Relaxed surfaces of Hf26N35 (C2/m)

Miller indices refer to the conventional cell with roughly a = 10.6 Å, b = 3.2 Å, c = 47.0 Å, beta = 99.0°. A slab's termination, or an adsorbate's site, needn't be the most stable one. Unless it was free, the lattice is the bulk crystal's, which may come from another functional.

A (001) slab (26 Hf and 35 N atoms), relaxed in r2SCAN:
61
Lattice="3.2007 0 0 -1.6003 5.3186 0 0 0 60.4943" pbc="T T F"
N 0 0.987 7.493
Hf 0 5.145 8.052
N 1.6 3.639 8.569
Hf 0 2.287 9.182
N 1.6 0.9 9.766
N 0 2.552 11.443
Hf 1.6 1.231 11.778
N 1.6 5.137 12.733
Hf 0 3.69 13.244
N 1.6 2.251 13.917
Hf 0 0.868 14.721
N 0 4.828 15.145
N 0 1.052 16.89
Hf 0 5.019 17.176
N 1.6 3.63 18.15
Hf 0 2.177 18.69
N 1.6 0.749 19.351
Hf 1.6 4.681 20.142
N 0 3.327 20.573
N 1.6 4.872 22.315
Hf 0 3.523 22.604
N 1.6 2.131 23.577
Hf 0 0.679 24.116
N 0 4.568 24.773
Hf 1.6 3.184 25.566
N 0 1.828 26.007
N 1.6 3.399 27.721
Hf 0 2.012 28.035
N 1.6 0.686 28.967
Hf 1.6 4.519 29.45
N 0 3.118 30.247
Hf 1.6 1.717 31.045
N 0 0.231 31.528
Hf 0 4.224 32.459
N 1.6 2.837 32.774
N 0 4.408 34.487
Hf 1.6 3.052 34.929
N 0 1.667 35.721
Hf 1.6 0.238 36.378
N 1.6 4.105 36.918
Hf 0 2.713 37.89
N 1.6 1.364 38.18
N 0 2.909 39.921
Hf 1.6 1.555 40.353
N 0 0.168 41.143
Hf 0 4.058 41.804
N 1.6 2.606 42.345
Hf 0 1.217 43.318
N 0 5.184 43.605
N 0 1.408 45.349
Hf 1.6 0.05 45.774
N 1.6 3.985 46.577
Hf 0 2.546 47.25
N 1.6 1.098 47.761
Hf 1.6 5.005 48.716
N 0 3.684 49.051
N 0 0.017 50.728
Hf 0 3.949 51.313
N 1.6 2.597 51.926
Hf 0 1.091 52.442
N 0 5.248 53.001

A (001) slab (52 Hf and 70 N atoms), relaxed in r2SCAN with the first 100 atoms held:
122
Lattice="5.5541 0 0 1.8445 6.1299 0 0 0 61.6202" pbc="T T F"
N 3.405 2.318 12.577
N 4.327 5.383 12.577
Hf 1.663 1.171 12.978
Hf 2.585 4.236 12.978
N 5.419 0.041 13.859
N 6.341 3.106 13.859
Hf 4.501 1.988 14.435
Hf 5.423 5.053 14.435
N 2.657 0.872 15.045
N 3.58 3.937 15.045
Hf 1.788 2.805 15.924
Hf 2.71 5.869 15.924
N 5.582 1.663 16.285
N 6.504 4.728 16.285
N 1.958 2.753 18.023
N 2.881 5.818 18.023
Hf 5.753 1.611 18.374
Hf 6.676 4.676 18.374
N 3.966 0.478 19.267
N 4.888 3.543 19.267
Hf 3.044 2.426 19.857
Hf 3.966 5.491 19.857
N 1.2 1.31 20.463
N 2.123 4.375 20.463
Hf 4.971 0.175 21.335
Hf 5.894 3.24 21.335
N 4.13 2.1 21.705
N 5.052 5.165 21.705
N 5.152 0.121 23.436
N 6.075 3.186 23.436
Hf 4.295 2.05 23.783
Hf 5.218 5.115 23.783
N 2.53 0.91 24.692
N 3.452 3.975 24.692
Hf 1.587 2.865 25.266
Hf 2.509 5.93 25.266
N 5.291 1.75 25.886
N 6.214 4.815 25.886
Hf 3.528 0.61 26.714
Hf 4.45 3.675 26.714
N 2.664 2.541 27.137
N 3.586 5.606 27.137
N 3.721 0.551 28.842
N 4.644 3.616 28.842
Hf 2.839 2.488 29.174
Hf 3.761 5.553 29.174
N 1.129 1.331 30.093
N 2.051 4.396 30.093
Hf 4.785 0.232 30.58
Hf 5.707 3.296 30.58
N 3.908 2.167 31.373
N 4.83 5.231 31.373
Hf 2.109 1.037 32.166
Hf 3.031 4.102 32.166
N 1.133 3.002 32.653
N 2.055 6.067 32.653
Hf 4.977 1.845 33.572
Hf 5.899 4.91 33.572
N 3.172 0.717 33.904
N 4.094 3.782 33.904
N 5.152 1.792 35.609
N 6.074 4.857 35.609
Hf 3.366 0.659 36.032
Hf 4.288 3.723 36.032
N 2.524 2.583 36.86
N 3.447 5.648 36.86
Hf 0.675 1.468 37.48
Hf 1.597 4.533 37.48
N 4.364 0.358 38.054
N 5.286 3.423 38.054
Hf 3.52 2.283 38.963
Hf 4.443 5.348 38.963
N 1.741 1.147 39.31
N 2.663 4.212 39.31
N 3.686 2.233 41.041
N 4.608 5.298 41.041
Hf 1.922 1.093 41.411
Hf 2.844 4.158 41.411
N 1.061 3.023 42.283
N 1.984 6.088 42.283
Hf 4.772 1.907 42.889
Hf 5.694 4.972 42.889
N 2.927 0.79 43.479
N 3.85 3.855 43.479
Hf 2.062 2.722 44.372
Hf 2.985 5.787 44.372
N 5.857 1.58 44.723
N 6.78 4.645 44.723
N 2.234 2.67 46.461
N 3.156 5.735 46.461
Hf 0.474 1.529 46.822
Hf 1.396 4.593 46.822
N 4.236 0.397 47.701
N 5.158 3.462 47.701
Hf 3.315 2.345 48.311
Hf 4.237 5.41 48.311
N 1.475 1.227 48.887
N 2.397 4.292 48.887
Hf 5.231 0.097 49.768
Hf 6.153 3.162 49.768
N 0.286 0.718 6.947
N 2.036 5.911 7.604
N 1.927 2.761 8.653
Hf 5.873 1.668 9.224
Hf 6.781 4.565 9.23
N 4.023 0.442 9.733
N 4.993 3.516 9.763
Hf 3.135 2.37 10.343
Hf 4.225 5.423 10.584
N 1.399 1.166 10.875
N 2.379 4.382 10.877
N 5.296 5.091 50.141
N 4.44 2.007 50.17
N 6.388 3.168 51.856
N 7.261 6.096 51.88
Hf 5.418 5.046 52.162
Hf 4.669 1.961 52.398
N 2.79 0.83 52.918
N 3.763 3.9 53.081
Hf 1.925 2.689 53.45
Hf 2.866 5.911 53.491
N 5.915 1.585 54.121
